Relaxed crystal structures

FeTiO3 (R3c), relaxed in r2SCAN:
{"group": "R3c", "cell": {"a": 5.104, "c": 13.633}, "sites": [["Fe", "6a", 0, 0, 0.287], ["Ti", "6a", 0, 0, -0.01], ["O", "18b", 0.0334, 0.3419, 0.0558]]}

Fe5Al3O12 (P1), relaxed in r2SCAN:
{"group": "P1", "cell": {"a": 4.929, "b": 5.319, "c": 7.287, "alpha": 84, "beta": 89.99, "gamma": 90.03}, "sites": [["Fe", "1a", 0, 0.71, 0.355], ["Fe", "1a", 0.5036, 0.2168, 0.8504], ["Fe", "1a", 0.0027, 0.2755, 0.6308], ["Fe", "1a", 0.501, 0.7739, 0.1321], ["Fe", "1a", 0.0038, 0.2906, 0.139], ["Al", "1a", 0.502, 0.8011, 0.6458], ["Al", "1a", 0.0018, 0.6947, 0.8383], ["Al", "1a", 0.5027, 0.1896, 0.3442], ["O", "1a", 0.3151, 0.482, 0.2505], ["O", "1a", 0.8297, 0.3445, 0.3952], ["O", "1a", 0.8587, 0.6555, 0.0796], ["O", "1a", 0.8078, 0.9838, 0.7459], ["O", "1a", 0.3376, 0.8385, 0.8872], ["O", "1a", 0.3579, 0.1428, 0.5824], ["O", "1a", 0.6978, 0.514, 0.7422], ["O", "1a", 0.1659, 0.6559, 0.5977], ["O", "1a", 0.1527, 0.3522, 0.8941], ["O", "1a", 0.2014, 0.0001, 0.2463], ["O", "1a", 0.6511, 0.1515, 0.0971], ["O", "1a", 0.6493, 0.8528, 0.4064]]}

Fe5Sc3O12 (P1), relaxed in r2SCAN:
{"group": "P1", "cell": {"a": 5.15, "b": 5.512, "c": 7.556, "alpha": 84.7, "beta": 89.97, "gamma": 89.97}, "sites": [["Fe", "1a", 0, 0.71, 0.355], ["Fe", "1a", 0.4995, 0.2087, 0.8615], ["Fe", "1a", 0.9984, 0.287, 0.6462], ["Fe", "1a", 0.5004, 0.7887, 0.1473], ["Fe", "1a", 0.9991, 0.2843, 0.1466], ["Sc", "1a", 0.5004, 0.7875, 0.6455], ["Sc", "1a", 0.9993, 0.7067, 0.8646], ["Sc", "1a", 0.4998, 0.2167, 0.3541], ["O", "1a", 0.2957, 0.5111, 0.244], ["O", "1a", 0.862, 0.3446, 0.4063], ["O", "1a", 0.8345, 0.6397, 0.1097], ["O", "1a", 0.8049, 0.0045, 0.7486], ["O", "1a", 0.3591, 0.8477, 0.9085], ["O", "1a", 0.3421, 0.1534, 0.6041], ["O", "1a", 0.6973, 0.4885, 0.7574], ["O", "1a", 0.1408, 0.6488, 0.598], ["O", "1a", 0.1581, 0.3391, 0.9126], ["O", "1a", 0.187, 0.0001, 0.2492], ["O", "1a", 0.6605, 0.1519, 0.0957], ["O", "1a", 0.6535, 0.8475, 0.3962]]}

In2O3 (R-3c), no spin, relaxed in r2SCAN:
{"group": "R-3c", "cell": {"a": 5.508, "c": 14.559}, "sites": [["In", "12c", 0, 0, 0.3571], ["O", "18e", 0.2966, 0, 0.25]]}

Fe5Ti3O12 (P1), relaxed in r2SCAN:
{"group": "P1", "cell": {"a": 5.046, "b": 5.484, "c": 7.464, "alpha": 83.12, "beta": 89.96, "gamma": 89.87}, "sites": [["Fe", "1a", 0, 0.706, 0.353], ["Fe", "1a", 0.5082, 0.1876, 0.8704], ["Fe", "1a", -0.005, 0.2831, 0.6597], ["Fe", "1a", 0.5157, 0.7983, 0.1522], ["Fe", "1a", 0.0119, 0.2815, 0.1531], ["Ti", "1a", 0.4981, 0.7823, 0.6537], ["Ti", "1a", 0.0014, 0.6933, 0.8619], ["Ti", "1a", 0.5069, 0.2075, 0.363], ["O", "1a", 0.3204, 0.4828, 0.2625], ["O", "1a", 0.8395, 0.3416, 0.4128], ["O", "1a", 0.8587, 0.644, 0.095], ["O", "1a", 0.8036, 0.9712, 0.7667], ["O", "1a", 0.3333, 0.8305, 0.9032], ["O", "1a", 0.3628, 0.1435, 0.5963], ["O", "1a", 0.6911, 0.5049, 0.7578], ["O", "1a", 0.1662, 0.6523, 0.61], ["O", "1a", 0.1502, 0.3345, 0.9096], ["O", "1a", 0.2018, -0.0032, 0.2559], ["O", "1a", 0.6657, 0.1498, 0.1151], ["O", "1a", 0.6461, 0.8457, 0.4231]]}

Fe5Rh3O12 (P1), relaxed in r2SCAN:
{"group": "P1", "cell": {"a": 5.098, "b": 5.441, "c": 7.451, "alpha": 84.94, "beta": 89.97, "gamma": 89.8}, "sites": [["Fe", "1a", 0, 0.71, 0.355], ["Fe", "1a", 0.4948, 0.2105, 0.8544], ["Fe", "1a", -0.0061, 0.2741, 0.6337], ["Fe", "1a", 0.497, 0.7731, 0.1383], ["Fe", "1a", -0.0041, 0.2964, 0.1451], ["Rh", "1a", 0.4975, 0.8097, 0.6523], ["Rh", "1a", -0.004, 0.6755, 0.8434], ["Rh", "1a", 0.5001, 0.1872, 0.3354], ["O", "1a", 0.3011, 0.5005, 0.2449], ["O", "1a", 0.8483, 0.3458, 0.4004], ["O", "1a", 0.8415, 0.6493, 0.0981], ["O", "1a", 0.8074, -0.0085, 0.7469], ["O", "1a", 0.3422, 0.8397, 0.8997], ["O", "1a", 0.3457, 0.1509, 0.5891], ["O", "1a", 0.6875, 0.4937, 0.7481], ["O", "1a", 0.1505, 0.6475, 0.5942], ["O", "1a", 0.15, 0.3337, 0.9039], ["O", "1a", 0.1931, -0.0025, 0.243], ["O", "1a", 0.6582, 0.1549, 0.0886], ["O", "1a", 0.6555, 0.8458, 0.3989]]}
